Relaxed structures: R-3m RbLuO2(10-14) on F-43m CdSe(110)

3 cells of RbLuO2(10-14) on 3 of CdSe(110), with [20-2-1] along [1-1-2]; the film is strained by +4.8% and −0.6% in the plane and −0.7% along its normal. The learned potential PET-MAD placed the film on the substrate, for up to three pairs of terminations. DFT then relaxed up to 6 Å on each side of the interface, with the rest of the substrate held and the rest of the film rigid, and the same atoms of each slab alone.

The interface (33 Cd, 24 Lu, 48 O, 24 Rb and 33 Se atoms), relaxed in r2SCAN+rVV10:
162
Lattice="4.3211 6.1109 0 -8.6421 6.1109 0 0 0 56" pbc="T T F"
Se -2.155 1.693 6.781
Se -6.476 7.804 6.781
Se -2.155 7.804 6.781
Cd 0.005 0.479 7.513
Cd -4.316 6.59 7.513
Cd 0.005 6.59 7.513
Cd -2.156 3.071 9.006
Cd 2.165 3.071 9.006
Cd -2.156 9.182 9.006
Se -4.318 4.598 9.175
Se 0.003 4.598 9.175
Se -4.318 10.708 9.175
Se -2.156 1.574 11.243
Se -6.477 7.685 11.243
Se -2.156 7.685 11.243
Cd 0.005 0.041 11.332
Cd -4.316 6.152 11.332
Cd 0.005 6.152 11.332
Cd -2.16 3.055 13.438
Cd 2.16 3.055 13.438
Se -4.321 4.583 13.438
Se 0 4.583 13.438
Cd -2.16 9.166 13.438
Se -4.321 10.694 13.438
Cd 0 0 15.598
Se -2.161 1.528 15.598
Cd -4.321 6.111 15.598
Cd 0 6.111 15.598
Se -6.482 7.639 15.598
Se -2.161 7.639 15.598
Cd -2.16 3.055 17.759
Cd 2.16 3.055 17.759
Se -4.321 4.583 17.759
Se 0 4.583 17.759
Cd -2.16 9.166 17.759
Se -4.321 10.694 17.759
Cd 0 0 19.919
Se -2.16 1.528 19.919
Cd -4.321 6.111 19.919
Cd 0 6.111 19.919
Se -6.482 7.639 19.919
Se -2.161 7.639 19.919
Cd -2.16 3.055 22.08
Cd 2.16 3.055 22.08
Se -4.321 4.583 22.08
Se 0 4.583 22.08
Cd -2.16 9.166 22.08
Se -4.321 10.694 22.08
Cd -0.047 6.154 24.173
Se -2.228 7.633 24.245
Se 2.176 7.57 24.165
Se -6.441 7.673 24.227
Cd -8.569 6.073 24.313
Cd -4.36 6.055 24.289
Cd -2.264 3.079 26.227
Se 0.038 4.405 26.18
Cd -6.177 9.38 26.216
Se -4.492 4.475 26.418
Cd -2.404 9.086 26.465
Se -4.197 11.03 26.693
Cd -0.061 6.395 27.771
Se -2.372 1.761 28.473
Se -2.334 7.34 28.488
Se -6.109 8.071 28.48
Cd -4.663 5.855 28.656
Cd 0.128 1.201 28.886
Rb -3.764 10.154 30.319
O -5.062 5.461 30.771
Rb -0.565 8.587 30.936
O 0.436 1.3 31.087
Rb 2.037 6.29 31.291
O -2.33 3.504 31.381
Lu -2.869 5.58 31.475
Lu -5.899 7.595 31.455
Lu -0.207 3.474 31.576
O 2.094 3.554 31.698
O -0.657 5.667 31.678
O -3.7 7.737 31.699
O -0.107 3.504 33.641
Rb -5.828 4.584 33.618
O -2.97 5.6 33.57
O -5.89 7.544 33.569
Rb -0.008 0.493 33.776
Rb -2.912 2.626 33.857
Lu 2.193 3.666 33.88
Lu -0.683 5.758 33.888
Lu -3.582 7.78 33.852
O 1.548 5.829 34.118
O -1.325 7.887 34.117
O -4.236 9.908 34.133
O 2.183 3.708 36.076
O -0.698 5.745 36.076
O -3.578 7.782 36.076
Rb -0.574 2.828 36.332
Rb -3.455 4.865 36.332
Lu 1.583 5.887 36.331
Rb -6.335 6.902 36.332
Lu -1.298 7.924 36.331
Lu -4.179 9.96 36.331
O 3.866 6.027 36.587
O 0.986 8.064 36.587
O -1.895 10.101 36.587
O 1.607 5.95 38.555
O -1.273 7.987 38.555
O -4.154 10.024 38.555
Rb 1.731 3.032 38.811
Rb -1.15 5.069 38.811
Lu 3.887 6.091 38.81
Rb -4.03 7.106 38.811
Lu 1.007 8.128 38.81
Lu -1.874 10.165 38.81
O -1.03 2.158 39.066
O -3.911 4.195 39.066
O -6.792 6.232 39.066
O 3.912 6.154 41.033
O 1.032 8.191 41.033
O -1.849 10.228 41.033
Lu -1.01 2.221 41.288
Lu -3.89 4.258 41.288
Rb 1.155 5.274 41.289
Lu -6.771 6.295 41.288
Rb -1.725 7.31 41.289
Rb -4.606 9.348 41.289
O 1.274 2.362 41.545
O -1.606 4.399 41.545
O -4.487 6.436 41.545
O -0.985 2.284 43.512
O -3.865 4.321 43.512
O -6.746 6.358 43.512
Lu 1.295 2.425 43.767
Lu -1.585 4.462 43.767
Rb 3.46 5.478 43.768
Lu -4.466 6.499 43.767
Rb 0.579 7.515 43.768
Rb -2.301 9.552 43.768
O 0.699 4.603 44.023
O -2.182 6.64 44.023
O -5.063 8.677 44.023
O 1.328 2.453 46.009
O -1.553 4.49 46.009
O -4.434 6.527 46.009
Rb -1.391 1.66 46.291
Rb -4.272 3.697 46.291
Lu 0.696 4.612 46.282
Rb -7.152 5.734 46.291
Lu -2.185 6.649 46.282
Lu -5.066 8.687 46.282
O 2.995 4.81 46.478
O 0.115 6.847 46.478
O -2.766 8.884 46.478
O 0.758 4.702 48.483
O -2.122 6.739 48.483
O -5.003 8.776 48.483
Lu 3.091 4.937 48.584
Lu 0.21 6.974 48.584
Lu -2.671 9.011 48.584
O 2.399 7.021 48.864
O -0.482 9.058 48.864
O -3.362 11.095 48.864
Rb 0.909 1.858 49.175
Rb -1.972 3.894 49.175
Rb -4.853 5.932 49.175

The strained slab of R-3m RbLuO2(10-14) alone (24 Lu, 48 O and 24 Rb atoms), relaxed in r2SCAN+rVV10:
96
Lattice="4.3211 6.1109 0 -8.6421 6.1109 0 0 0 32" pbc="T T F"
Rb 1.98 6.46 6.977
Rb -0.901 8.498 6.975
Rb -3.782 10.534 6.98
O 0.511 1.329 7.237
O -2.369 3.366 7.236
O -5.25 5.403 7.236
Lu -0.182 3.405 7.52
Lu -3.062 5.442 7.519
Lu -5.943 7.479 7.519
O 2.124 3.61 7.613
O -0.756 5.647 7.613
O -3.637 7.684 7.613
O -0.096 3.527 9.592
O -2.977 5.564 9.592
O -5.857 7.6 9.592
Rb -0.036 0.554 9.798
Rb -2.916 2.59 9.797
Lu 2.193 3.708 9.81
Rb -5.797 4.627 9.797
Lu -0.687 5.746 9.81
Lu -3.568 7.782 9.81
O 1.55 5.853 10.064
O -1.331 7.89 10.065
O -4.212 9.927 10.064
O 2.187 3.717 12.03
O -0.694 5.754 12.03
O -3.574 7.791 12.03
Rb -0.57 2.836 12.286
Rb -3.451 4.873 12.286
Lu 1.586 5.895 12.286
Rb -6.331 6.91 12.286
Lu -1.294 7.932 12.286
Lu -4.175 9.969 12.286
O 3.87 6.035 12.542
O 0.99 8.072 12.542
O -1.891 10.109 12.542
O 1.611 5.958 14.509
O -1.269 7.995 14.509
O -4.15 10.032 14.509
Rb 1.735 3.04 14.765
Rb -1.146 5.077 14.765
Lu 3.891 6.099 14.764
Rb -4.027 7.114 14.765
Lu 1.011 8.136 14.764
Lu -1.87 10.173 14.764
O -1.026 2.166 15.02
O -3.907 4.203 15.02
O -6.788 6.24 15.02
O 3.916 6.162 16.988
O 1.035 8.199 16.988
O -1.845 10.236 16.988
Lu -1.006 2.229 17.243
Lu -3.886 4.266 17.243
Rb 1.159 5.282 17.244
Lu -6.767 6.303 17.243
Rb -1.722 7.319 17.244
Rb -4.602 9.356 17.244
O 1.278 2.37 17.499
O -1.602 4.407 17.499
O -4.483 6.444 17.499
O -0.981 2.292 19.466
O -3.861 4.329 19.466
O -6.742 6.366 19.466
Lu 1.299 2.433 19.721
Lu -1.581 4.47 19.721
Rb 3.464 5.486 19.722
Lu -4.462 6.507 19.721
Rb 0.583 7.523 19.722
Rb -2.297 9.56 19.722
O 0.703 4.611 19.978
O -2.178 6.648 19.978
O -5.059 8.685 19.978
O 1.331 2.461 21.964
O -1.549 4.498 21.964
O -4.43 6.535 21.964
Rb -1.387 1.668 22.245
Rb -4.268 3.705 22.245
Lu 0.7 4.621 22.236
Rb -7.149 5.742 22.245
Lu -2.181 6.658 22.236
Lu -5.062 8.695 22.236
O 2.999 4.818 22.433
O 0.119 6.855 22.433
O -2.762 8.892 22.433
O 0.762 4.71 24.437
O -2.119 6.747 24.437
O -4.999 8.784 24.437
Lu 3.095 4.946 24.538
Lu 0.214 6.982 24.538
Lu -2.667 9.019 24.538
O 2.403 7.029 24.819
O -0.478 9.066 24.819
O -3.358 11.103 24.819
Rb 0.913 1.866 25.13
Rb -1.968 3.903 25.13
Rb -4.849 5.94 25.13
